Relaxed surfaces of Mn3NiN (Pm-3m)

Miller indices refer to the conventional cell with roughly a = 3.9 Å. A slab's termination, or an adsorbate's site, needn't be the most stable one. Unless it was free, the lattice is the bulk crystal's, which may come from another functional.

A (100) slab with C added as an adsorbate (1 C, 48 Mn, 16 N and 16 Ni atoms, net moment 4.8 μB), relaxed in r2SCAN with the first 40 atoms held:
81
Lattice="7.7903 0 0 0 7.7903 0 0 0 27.8089" pbc="T T F"
N 1.948 1.948 5.884
N 5.843 1.948 5.884
N 1.948 5.843 5.884
N 5.843 5.843 5.884
Mn 1.948 0 5.963
Mn 5.843 0 5.963
Mn 1.948 3.895 5.963
Mn 5.843 3.895 5.963
Mn 0 1.948 6.079
Mn 3.895 1.948 6.079
Mn 0 5.843 6.079
Mn 3.895 5.843 6.079
Ni 0 0 7.882
Ni 3.895 0 7.882
Mn 1.948 1.948 7.859
Mn 5.843 1.948 7.859
Ni 0 3.895 7.882
Ni 3.895 3.895 7.882
Mn 1.948 5.843 7.859
Mn 5.843 5.843 7.859
Mn 1.948 0 9.739
Mn 5.843 0 9.739
Mn 1.948 3.895 9.739
Mn 5.843 3.895 9.739
N 1.948 1.948 9.795
N 5.843 1.948 9.795
N 1.948 5.843 9.795
N 5.843 5.843 9.795
Mn 0 1.948 9.851
Mn 3.895 1.948 9.851
Mn 0 5.843 9.851
Mn 3.895 5.843 9.851
Ni 0 0 11.72
Ni 3.895 0 11.72
Mn 1.948 1.948 11.72
Mn 5.843 1.948 11.72
Ni 0 3.895 11.72
Ni 3.895 3.895 11.72
Mn 1.948 5.843 11.72
Mn 5.843 5.843 11.72
N 1.947 1.948 13.638
N 5.843 1.948 13.638
Mn 1.949 3.897 13.583
Mn 5.841 3.897 13.583
N 1.947 5.843 13.65
N 5.843 5.843 13.65
Mn 1.949 7.789 13.583
Mn 5.841 7.789 13.583
Mn 0 1.948 13.704
Mn 3.895 1.948 13.703
Mn 0 5.843 13.687
Mn 3.895 5.843 13.729
Ni 3.895 0.006 15.578
Mn 1.95 1.948 15.561
Mn 5.84 1.948 15.561
Ni 0 3.904 15.576
Ni 3.895 3.889 15.578
Mn 1.902 5.843 15.578
Mn 5.888 5.843 15.578
Ni 0 7.782 15.576
Mn 1.942 0.002 17.487
Mn 5.848 0.002 17.487
Mn 0 1.948 17.515
N 1.956 1.948 17.461
Mn 3.895 1.948 17.508
N 5.835 1.948 17.461
Mn 1.942 3.894 17.487
Mn 5.848 3.894 17.487
N 1.942 5.843 17.497
Mn 3.895 5.843 17.504
N 5.849 5.843 17.497
Mn 0 5.843 17.637
Ni 3.895 3.906 19.178
Ni 3.895 7.779 19.178
Ni 0 0.157 19.295
Ni 0 3.739 19.295
Mn 2.095 1.948 19.631
Mn 5.695 1.948 19.631
Mn 2.014 5.843 19.621
Mn 5.776 5.843 19.621
C 0 1.947 19.719

A (100) slab with C added as an adsorbate (1 C, 48 Mn, 16 N and 16 Ni atoms, net moment 5.3 μB), relaxed in r2SCAN with the first 40 atoms held:
81
Lattice="7.7903 0 0 0 7.7903 0 0 0 27.8089" pbc="T T F"
Mn 1.948 1.948 5.698
Mn 5.843 1.948 5.698
Mn 1.948 5.843 5.698
Mn 5.843 5.843 5.698
Ni 0 0 6.132
Ni 3.895 0 6.132
Ni 0 3.895 6.132
Ni 3.895 3.895 6.132
Mn 1.948 0 7.829
Mn 5.843 0 7.829
Mn 0 1.948 7.751
N 1.948 1.948 7.827
Mn 3.895 1.948 7.751
N 5.843 1.948 7.827
Mn 1.948 3.895 7.829
Mn 5.843 3.895 7.829
Mn 0 5.843 7.751
N 1.948 5.843 7.827
Mn 3.895 5.843 7.751
N 5.843 5.843 7.827
Ni 0 0 9.739
Ni 3.895 0 9.739
Mn 1.948 1.948 9.739
Mn 5.843 1.948 9.739
Ni 0 3.895 9.739
Ni 3.895 3.895 9.739
Mn 1.948 5.843 9.739
Mn 5.843 5.843 9.739
Mn 0 1.948 11.608
Mn 3.895 1.948 11.608
Mn 0 5.843 11.608
Mn 3.895 5.843 11.608
Mn 1.948 0 11.72
Mn 5.843 0 11.72
N 1.948 1.948 11.664
N 5.843 1.948 11.664
Mn 1.948 3.895 11.72
Mn 5.843 3.895 11.72
N 1.948 5.843 11.664
N 5.843 5.843 11.664
Ni 0 0 13.463
Ni 3.895 3.895 13.469
Ni 3.896 0 13.582
Mn 1.954 1.944 13.609
Mn 5.838 1.944 13.609
Ni 0.001 3.895 13.592
Mn 1.954 5.846 13.609
Mn 5.838 5.846 13.609
Mn 0.002 1.584 15.463
N 1.95 1.947 15.542
N 5.845 1.947 15.542
Mn 3.897 2.325 15.484
Mn 3.897 5.465 15.484
N 1.95 5.843 15.542
N 5.845 5.843 15.542
Mn 0.002 6.206 15.463
Mn 2.32 0 15.626
Mn 5.474 0 15.625
Mn 1.576 3.895 15.612
Mn 6.218 3.895 15.612
Ni 0.003 0 17.475
Mn 1.935 1.952 17.49
Mn 5.86 1.952 17.489
Ni 3.897 3.895 17.515
Mn 1.935 5.838 17.49
Mn 5.86 5.838 17.489
Ni 3.897 0 17.627
Ni 0.003 3.895 17.649
Mn 3.898 1.929 19.292
Mn 3.898 5.861 19.292
Mn 0.003 1.947 19.4
Mn 1.977 3.895 19.43
Mn 5.82 3.895 19.43
Mn 0.003 5.843 19.4
C 0.003 0 19.471
Mn 1.95 0 19.5
Mn 5.847 0 19.5
N 1.981 1.972 19.464
N 5.815 1.972 19.463
N 1.981 5.818 19.464
N 5.815 5.818 19.463

A (100) slab with O added as an adsorbate (48 Mn, 16 N, 16 Ni and 1 O atoms, net moment 7.4 μB), relaxed in r2SCAN with the first 40 atoms held:
81
Lattice="7.7903 0 0 0 7.7903 0 0 0 27.8089" pbc="T T F"
N 1.948 1.948 5.884
N 5.843 1.948 5.884
N 1.948 5.843 5.884
N 5.843 5.843 5.884
Mn 1.948 0 5.963
Mn 5.843 0 5.963
Mn 1.948 3.895 5.963
Mn 5.843 3.895 5.963
Mn 0 1.948 6.079
Mn 3.895 1.948 6.079
Mn 0 5.843 6.079
Mn 3.895 5.843 6.079
Ni 0 0 7.882
Ni 3.895 0 7.882
Mn 1.948 1.948 7.859
Mn 5.843 1.948 7.859
Ni 0 3.895 7.882
Ni 3.895 3.895 7.882
Mn 1.948 5.843 7.859
Mn 5.843 5.843 7.859
Mn 1.948 0 9.739
Mn 5.843 0 9.739
Mn 1.948 3.895 9.739
Mn 5.843 3.895 9.739
N 1.948 1.948 9.795
N 5.843 1.948 9.795
N 1.948 5.843 9.795
N 5.843 5.843 9.795
Mn 0 1.948 9.851
Mn 3.895 1.948 9.851
Mn 0 5.843 9.851
Mn 3.895 5.843 9.851
Ni 0 0 11.72
Ni 3.895 0 11.72
Mn 1.948 1.948 11.72
Mn 5.843 1.948 11.72
Ni 0 3.895 11.72
Ni 3.895 3.895 11.72
Mn 1.948 5.843 11.72
Mn 5.843 5.843 11.72
Mn 1.949 0 13.582
Mn 5.841 0 13.582
N 1.948 1.947 13.644
N 5.842 1.947 13.644
Mn 1.949 3.895 13.582
Mn 5.841 3.895 13.582
N 1.947 5.842 13.647
N 5.843 5.842 13.647
Mn 0 1.947 13.718
Mn 3.895 1.947 13.695
Mn 0 5.842 13.689
Mn 3.895 5.843 13.727
Ni 3.895 0.003 15.563
Mn 1.974 1.947 15.57
Mn 5.817 1.947 15.57
Ni 0 3.912 15.571
Ni 3.895 3.891 15.563
Mn 1.901 5.842 15.573
Mn 5.89 5.842 15.573
Ni 0 7.773 15.571
Mn 1.961 0 17.469
Mn 5.83 0 17.469
Mn 0 1.946 17.481
N 1.96 1.947 17.489
N 5.83 1.947 17.489
Mn 1.961 3.894 17.47
Mn 5.83 3.894 17.47
N 1.943 5.842 17.488
Mn 3.895 5.842 17.516
N 5.847 5.842 17.488
Mn 3.895 1.947 17.559
Mn 0 5.842 17.629
Ni 0 0.013 19.241
Ni 0 3.88 19.241
Ni 3.895 3.933 19.184
Ni 3.895 7.751 19.184
Mn 2.092 1.946 19.648
Mn 5.698 1.946 19.648
Mn 1.977 5.842 19.605
Mn 5.813 5.842 19.605
O 0 1.947 19.778

A (100) slab (48 Mn, 16 N and 16 Ni atoms, net moment 6.5 μB), relaxed in r2SCAN with the first 40 atoms held:
80
Lattice="7.7903 0 0 0 7.7903 0 0 0 27.8089" pbc="T T F"
N 1.948 1.948 5.884
N 5.843 1.948 5.884
N 1.948 5.843 5.884
N 5.843 5.843 5.884
Mn 1.948 0 5.963
Mn 5.843 0 5.963
Mn 1.948 3.895 5.963
Mn 5.843 3.895 5.963
Mn 0 1.948 6.079
Mn 3.895 1.948 6.079
Mn 0 5.843 6.079
Mn 3.895 5.843 6.079
Ni 0 0 7.882
Ni 3.895 0 7.882
Mn 1.948 1.948 7.859
Mn 5.843 1.948 7.859
Ni 0 3.895 7.882
Ni 3.895 3.895 7.882
Mn 1.948 5.843 7.859
Mn 5.843 5.843 7.859
Mn 1.948 0 9.739
Mn 5.843 0 9.739
Mn 1.948 3.895 9.739
Mn 5.843 3.895 9.739
N 1.948 1.948 9.795
N 5.843 1.948 9.795
N 1.948 5.843 9.795
N 5.843 5.843 9.795
Mn 0 1.948 9.851
Mn 3.895 1.948 9.851
Mn 0 5.843 9.851
Mn 3.895 5.843 9.851
Ni 0 0 11.72
Ni 3.895 0 11.72
Mn 1.948 1.948 11.72
Mn 5.843 1.948 11.72
Ni 0 3.895 11.72
Ni 3.895 3.895 11.72
Mn 1.948 5.843 11.72
Mn 5.843 5.843 11.72
Mn 1.949 0 13.582
Mn 5.842 0 13.582
N 1.947 1.947 13.646
N 5.843 1.947 13.646
Mn 1.949 3.895 13.582
Mn 5.842 3.895 13.582
N 1.948 5.842 13.645
N 5.843 5.842 13.645
Mn 0 1.947 13.7
Mn 3.895 1.947 13.713
Mn 0 5.842 13.707
Mn 3.895 5.843 13.706
Ni 0 0 15.57
Mn 1.933 1.947 15.573
Mn 5.857 1.947 15.573
Ni 0 3.893 15.57
Ni 3.895 3.896 15.574
Mn 1.95 5.842 15.572
Mn 5.841 5.842 15.572
Ni 3.895 7.788 15.574
N 1.946 1.947 17.485
Mn 3.895 1.947 17.544
N 5.844 1.947 17.485
Mn 1.944 3.894 17.48
Mn 5.847 3.894 17.48
N 1.948 5.842 17.485
N 5.842 5.842 17.485
Mn 1.944 7.789 17.48
Mn 5.847 7.789 17.48
Mn 0 1.946 17.581
Mn 0 5.842 17.562
Mn 3.895 5.842 17.564
Ni 3.895 0 19.178
Ni 0 3.896 19.185
Ni 3.895 3.893 19.178
Ni 0 7.787 19.184
Mn 1.986 1.946 19.614
Mn 5.805 1.946 19.614
Mn 1.94 5.842 19.615
Mn 5.85 5.842 19.615
